Relaxed structures: Ag(111) on Ti-ended Ti3AlC2(0001) (312 MAX structure)

The metal film is strained to fit the substrate, and the learned potential PET-MAD placed it. DFT then relaxed the substrate's upper half and the film's two nearest planes, with the rest of the film rigid.

The substrate's slab alone (24 Al, 48 C and 72 Ti atoms), relaxed in r2SCAN+rVV10:
144
Lattice="0 10.6137 0 -9.1918 5.3069 0 0 0 36.8337" pbc="T T F"
Al 0 0 5.5
Al -4.596 2.653 5.5
Al -1.532 2.653 5.5
Al -6.128 5.307 5.5
Al -3.064 5.307 5.5
Al 0 5.307 5.5
Al -7.66 7.96 5.5
Al -4.596 7.96 5.5
Al -1.532 7.96 5.5
Al -6.128 10.614 5.5
Al -3.064 10.614 5.5
Al -7.66 13.267 5.5
Ti -1.532 0.884 7.735
Ti -6.128 3.538 7.735
Ti -3.064 3.538 7.735
Ti 0 3.538 7.735
Ti -7.66 6.191 7.735
Ti -4.596 6.191 7.735
Ti -1.532 6.191 7.735
Ti -6.128 8.845 7.735
Ti -3.064 8.845 7.735
Ti 0 8.845 7.735
Ti -7.66 11.498 7.735
Ti -4.596 11.498 7.735
C -3.064 1.769 8.824
C 0 1.769 8.824
C -7.66 4.423 8.824
C -4.596 4.423 8.824
C -1.532 4.423 8.824
C -6.128 7.076 8.824
C -3.064 7.076 8.824
C 0 7.076 8.824
C -7.66 9.729 8.824
C -4.596 9.729 8.824
C -1.532 9.729 8.824
C -6.128 12.383 8.824
Ti 0 0 10.104
Ti -4.596 2.653 10.104
Ti -1.532 2.653 10.104
Ti -6.128 5.307 10.104
Ti -3.064 5.307 10.104
Ti 0 5.307 10.104
Ti -7.66 7.96 10.104
Ti -4.596 7.96 10.104
Ti -1.532 7.96 10.104
Ti -6.128 10.614 10.104
Ti -3.064 10.614 10.104
Ti -7.66 13.267 10.104
C -1.532 0.884 11.401
C -6.128 3.538 11.401
C -3.064 3.538 11.401
C 0 3.538 11.401
C -7.66 6.191 11.401
C -4.596 6.191 11.401
C -1.532 6.191 11.401
C -6.128 8.845 11.401
C -3.064 8.845 11.401
C 0 8.845 11.401
C -7.66 11.498 11.401
C -4.596 11.498 11.401
Ti -3.064 1.769 12.473
Ti 0 1.769 12.473
Ti -7.66 4.423 12.473
Ti -4.596 4.423 12.473
Ti -1.532 4.423 12.473
Ti -6.128 7.076 12.473
Ti -3.064 7.076 12.473
Ti 0 7.076 12.473
Ti -7.66 9.729 12.473
Ti -4.596 9.729 12.473
Ti -1.532 9.729 12.473
Ti -6.128 12.383 12.473
Al 0 0 14.757
Al -4.596 2.653 14.757
Al -1.532 2.653 14.757
Al -6.128 5.307 14.757
Al -3.064 5.307 14.757
Al 0 5.307 14.757
Al -7.66 7.96 14.757
Al -4.596 7.96 14.757
Al -1.532 7.96 14.757
Al -6.128 10.614 14.757
Al -3.064 10.614 14.757
Al -7.66 13.267 14.757
Ti -3.064 1.769 17.043
Ti 0 1.769 17.043
Ti -7.66 4.423 17.043
Ti -4.596 4.423 17.043
Ti -1.532 4.423 17.043
Ti -6.128 7.076 17.043
Ti -3.064 7.076 17.043
Ti 0 7.076 17.043
Ti -7.66 9.73 17.043
Ti -4.596 9.73 17.043
Ti -1.532 9.73 17.043
Ti -6.128 12.383 17.043
C -1.532 0.885 18.118
C -6.128 3.538 18.118
C -3.064 3.538 18.118
C 0 3.538 18.118
C -7.66 6.192 18.118
C -4.596 6.192 18.118
C -1.532 6.192 18.118
C -6.128 8.845 18.118
C -3.064 8.845 18.118
C 0 8.845 18.118
C -7.66 11.499 18.118
C -4.596 11.499 18.118
Ti 0 0 19.396
Ti -4.596 2.654 19.396
Ti -1.532 2.654 19.396
Ti -6.128 5.307 19.396
Ti -3.064 5.307 19.396
Ti 0 5.307 19.396
Ti -7.66 7.961 19.396
Ti -4.596 7.961 19.396
Ti -1.532 7.961 19.396
Ti -6.128 10.614 19.396
Ti -3.064 10.614 19.396
Ti -7.66 13.267 19.396
C -3.064 1.769 20.725
C 0 1.769 20.725
C -7.659 4.423 20.725
C -4.596 4.423 20.725
C -1.532 4.423 20.725
C -6.128 7.076 20.725
C -3.064 7.076 20.725
C 0 7.076 20.725
C -7.659 9.729 20.725
C -4.596 9.729 20.725
C -1.532 9.729 20.725
C -6.128 12.383 20.725
Ti -1.532 0.884 21.748
Ti -6.128 3.538 21.748
Ti -3.064 3.538 21.748
Ti 0 3.538 21.748
Ti -7.66 6.191 21.748
Ti -4.596 6.191 21.748
Ti -1.532 6.191 21.748
Ti -6.128 8.845 21.748
Ti -3.064 8.845 21.748
Ti 0 8.845 21.748
Ti -7.66 11.498 21.748
Ti -4.596 11.498 21.748

The strained film alone (52 Ag atoms), relaxed in r2SCAN+rVV10:
52
Lattice="0 10.6137 0 -9.1918 5.3069 0 0 0 36.8337" pbc="T T F"
Ag -0.547 3.154 24.13
Ag -3.375 3.971 24.13
Ag -6.203 4.787 24.13
Ag -9.031 5.603 24.13
Ag -1.254 6.012 24.13
Ag -4.082 6.828 24.13
Ag -6.91 7.645 24.13
Ag -1.961 8.869 24.13
Ag -4.789 9.686 24.13
Ag -7.617 10.502 24.13
Ag -2.668 11.727 24.13
Ag -5.496 12.543 24.13
Ag -8.324 13.36 24.13
Ag -2.196 2.746 26.433
Ag -5.024 3.562 26.433
Ag -0.075 4.787 26.433
Ag -2.903 5.603 26.433
Ag -5.731 6.42 26.433
Ag -8.559 7.236 26.433
Ag -0.782 7.644 26.433
Ag -3.61 8.461 26.433
Ag -6.438 9.277 26.433
Ag -1.489 10.502 26.433
Ag -4.317 11.318 26.433
Ag -7.145 12.135 26.433
Ag -7.852 14.992 26.433
Ag -1.016 1.522 28.73
Ag -3.844 2.339 28.73
Ag -1.723 4.38 28.73
Ag -4.551 5.196 28.73
Ag -7.379 6.013 28.73
Ag -2.43 7.237 28.73
Ag -5.258 8.054 28.73
Ag -8.086 8.87 28.73
Ag -0.309 9.278 28.73
Ag -3.137 10.095 28.73
Ag -5.965 10.911 28.73
Ag -8.793 11.728 28.73
Ag -6.672 13.769 28.73
Ag -0.544 3.155 31.083
Ag -3.373 3.972 31.083
Ag -6.201 4.788 31.083
Ag -9.029 5.604 31.083
Ag -1.251 6.013 31.083
Ag -4.08 6.829 31.083
Ag -6.908 7.646 31.083
Ag -1.958 8.87 31.083
Ag -4.787 9.687 31.083
Ag -7.615 10.503 31.083
Ag -2.666 11.728 31.083
Ag -5.494 12.544 31.083
Ag -8.322 13.361 31.083
